Relaxed structures: R3m MoS2(0001) on R-3 Y6WO12(11-20)

6 cells of MoS2(0001) on 1 of Y6WO12(11-20), with [2-1-10] along [1-10-1]; the film is strained by +2.1% and −2.5% in the plane and +0.6% along its normal. The learned potential PET-MAD placed the film on the substrate, for up to three pairs of terminations. DFT then relaxed up to 6 Å on each side of the interface, with the rest of the substrate held and the rest of the film rigid, and the same atoms of each slab alone.

The interface (24 Mo, 48 O, 48 S, 4 W and 24 Y atoms), relaxed in r2SCAN+rVV10:
148
Lattice="6.4185 0 0 -1.9337 8.139 0 0 0 56" pbc="T T F"
Y 4.058 0.94 6.582
O 1.241 7.071 6.576
O 2.212 1.474 7.323
O 5.062 2.821 7.301
Y -0.729 7.634 7.465
O 4.864 5.542 7.592
O 3.515 8.029 7.759
Y 2.58 5.819 7.867
O 0.835 4.333 8.228
W -0.943 4.03 8.605
O 3.512 3.974 9.179
Y 1.96 2.304 9.407
O 1.134 0.105 9.489
O -0.367 2.58 9.807
O 2.262 6.584 9.813
Y 5.442 0.359 10.127
O -0.832 5.128 10.306
O 3.431 0.95 10.64
Y 0.321 7.112 10.958
Y 3.251 5.057 11.205
O 2.039 3.118 11.48
O 4.267 7.066 11.911
Y 0.025 3.763 12.059
O 1.277 5.663 12.264
O 5.856 1.503 12.425
Y 3.479 1.859 12.676
O 4.34 3.975 12.729
O 1.858 0.17 12.992
W 0 0 13.506
O 2.627 7.97 14.02
O 0.145 4.164 14.283
Y 1.006 6.28 14.336
O -1.371 6.636 14.587
O 3.208 2.477 14.748
Y 4.46 4.377 14.953
O 0.217 1.073 15.101
O 2.456 5.013 15.525
Y 1.284 3.069 15.783
Y 4.167 1.001 16.098
O 1.062 7.196 16.355
O 5.234 2.996 16.779
Y -0.942 7.832 16.927
O 2.244 1.593 17.132
O 4.889 5.573 17.293
Y 2.512 5.929 17.544
O 3.373 8.044 17.597
O 0.891 4.239 17.86
W -0.967 4.069 18.374
O 3.594 3.9 18.888
O 1.112 0.095 19.151
Y 1.972 2.21 19.204
O -0.405 2.566 19.456
O 2.241 6.546 19.616
Y 5.426 0.307 19.821
O -0.749 5.143 19.97
O 3.417 0.954 20.402
Y 0.28 7.15 20.663
Y 3.198 5.088 20.925
O 2.021 3.111 21.256
O 4.34 7.074 21.578
Y 0.009 3.719 21.746
O 5.819 1.488 22.078
O 1.265 5.63 22.06
O 4.317 3.961 22.406
Y 3.498 1.767 22.473
O 1.941 0.089 22.697
W 6.391 0.028 23.261
O 2.683 7.871 23.673
Y 0.929 6.4 23.999
O 0.02 4.188 24.087
O -1.35 6.649 24.286
Y 4.274 4.549 24.442
O 0.397 1.229 24.58
O 3.262 2.58 24.567
Y 1.381 3.092 25.267
O 2.293 5.162 25.289
S 2.053 7.043 27.738
S -1.164 7.052 27.743
S 2.266 1.6 27.767
S 5.477 1.624 27.756
S 0.532 4.33 27.791
S 3.782 4.324 27.762
Mo 0.681 0.716 29.318
Mo 3.906 0.713 29.314
Mo 2.192 3.429 29.317
Mo 5.386 3.422 29.348
Mo 3.678 6.146 29.303
Mo 0.469 6.159 29.308
S 2.271 1.611 30.868
S 5.476 1.602 30.885
S 0.563 4.338 30.874
S 3.755 4.338 30.878
S -1.162 7.041 30.867
S 2.051 7.041 30.865
S 0.686 2.488 33.967
S 3.895 2.488 33.967
S -1.028 5.201 33.967
S 2.181 5.201 33.967
S 0.467 7.914 33.967
S 3.676 7.914 33.967
Mo 2.315 1.59 35.524
Mo 5.524 1.59 35.524
Mo 0.601 4.303 35.524
Mo 3.81 4.303 35.524
Mo -1.113 7.016 35.524
Mo 2.096 7.016 35.524
S 0.683 2.489 37.08
S 3.892 2.489 37.08
S -1.031 5.202 37.08
S 2.178 5.202 37.08
S 0.464 7.915 37.08
S 3.673 7.915 37.08
S 0.759 0.68 40.206
S 3.968 0.68 40.206
S 2.254 3.393 40.206
S 5.463 3.393 40.206
S 0.54 6.106 40.206
S 3.749 6.106 40.206
Mo 0.674 2.494 41.763
Mo 3.883 2.494 41.763
Mo -1.04 5.207 41.763
Mo 2.169 5.207 41.763
Mo 0.455 7.92 41.763
Mo 3.664 7.92 41.763
S 0.756 0.68 43.319
S 3.966 0.68 43.319
S 2.251 3.393 43.319
S 5.461 3.393 43.319
S 0.537 6.106 43.319
S 3.746 6.106 43.319
S 2.364 1.563 46.355
S 5.574 1.563 46.355
S 0.65 4.276 46.355
S 3.859 4.276 46.355
S -1.064 6.989 46.355
S 2.145 6.989 46.355
Mo 0.785 0.665 47.91
Mo 3.994 0.665 47.91
Mo 2.28 3.378 47.91
Mo 5.489 3.378 47.91
Mo 0.565 6.091 47.91
Mo 3.775 6.091 47.91
S 2.362 1.564 49.466
S 5.571 1.564 49.466
S 0.648 4.277 49.466
S 3.857 4.277 49.466
S -1.067 6.99 49.466
S 2.143 6.99 49.466

The strained slab of R3m MoS2(0001) alone (24 Mo and 48 S atoms), relaxed in r2SCAN+rVV10:
72
Lattice="6.4185 0 0 -1.9337 8.139 0 0 0 35.84" pbc="T T F"
S 2.262 1.608 7.095
S 5.471 1.607 7.094
S 0.548 4.32 7.094
S 3.757 4.32 7.094
S -1.166 7.034 7.094
S 2.044 7.033 7.094
Mo 0.464 6.134 8.65
Mo 3.674 6.135 8.65
Mo 0.684 0.708 8.651
Mo 3.893 0.707 8.65
Mo 2.179 3.421 8.65
Mo 5.388 3.421 8.65
S 2.264 1.608 10.207
S 5.473 1.607 10.206
S 0.549 4.321 10.206
S 3.758 4.321 10.206
S -1.165 7.034 10.206
S 2.044 7.033 10.206
S 0.647 2.505 13.247
S 3.856 2.505 13.247
S -1.067 5.218 13.247
S 2.142 5.218 13.247
S 0.428 7.931 13.247
S 3.637 7.931 13.247
Mo 2.276 1.606 14.804
Mo 5.486 1.606 14.804
Mo 0.562 4.319 14.804
Mo 3.771 4.319 14.804
Mo -1.152 7.032 14.804
Mo 2.057 7.032 14.804
S 0.644 2.505 16.36
S 3.854 2.505 16.36
S -1.07 5.218 16.36
S 2.139 5.218 16.36
S 0.425 7.931 16.36
S 3.634 7.931 16.36
S 0.72 0.696 19.486
S 3.929 0.696 19.486
S 2.215 3.409 19.486
S 5.424 3.409 19.486
S 0.501 6.122 19.486
S 3.71 6.122 19.486
Mo 0.635 2.51 21.043
Mo 3.844 2.51 21.043
Mo -1.079 5.223 21.043
Mo 2.13 5.223 21.043
Mo 0.416 7.936 21.043
Mo 3.625 7.936 21.043
S 0.718 0.696 22.599
S 3.927 0.696 22.599
S 2.212 3.409 22.599
S 5.422 3.409 22.599
S 0.498 6.122 22.599
S 3.707 6.122 22.599
S 2.326 1.579 25.635
S 5.535 1.579 25.635
S 0.611 4.292 25.635
S 3.821 4.292 25.635
S -1.103 7.005 25.635
S 2.106 7.005 25.635
Mo 0.746 0.682 27.19
Mo 3.955 0.682 27.19
Mo 2.241 3.395 27.19
Mo 5.45 3.395 27.19
Mo 0.527 6.108 27.19
Mo 3.736 6.108 27.19
S 2.323 1.58 28.746
S 5.532 1.58 28.746
S 0.609 4.293 28.746
S 3.818 4.293 28.746
S -1.105 7.006 28.746
S 2.104 7.006 28.746
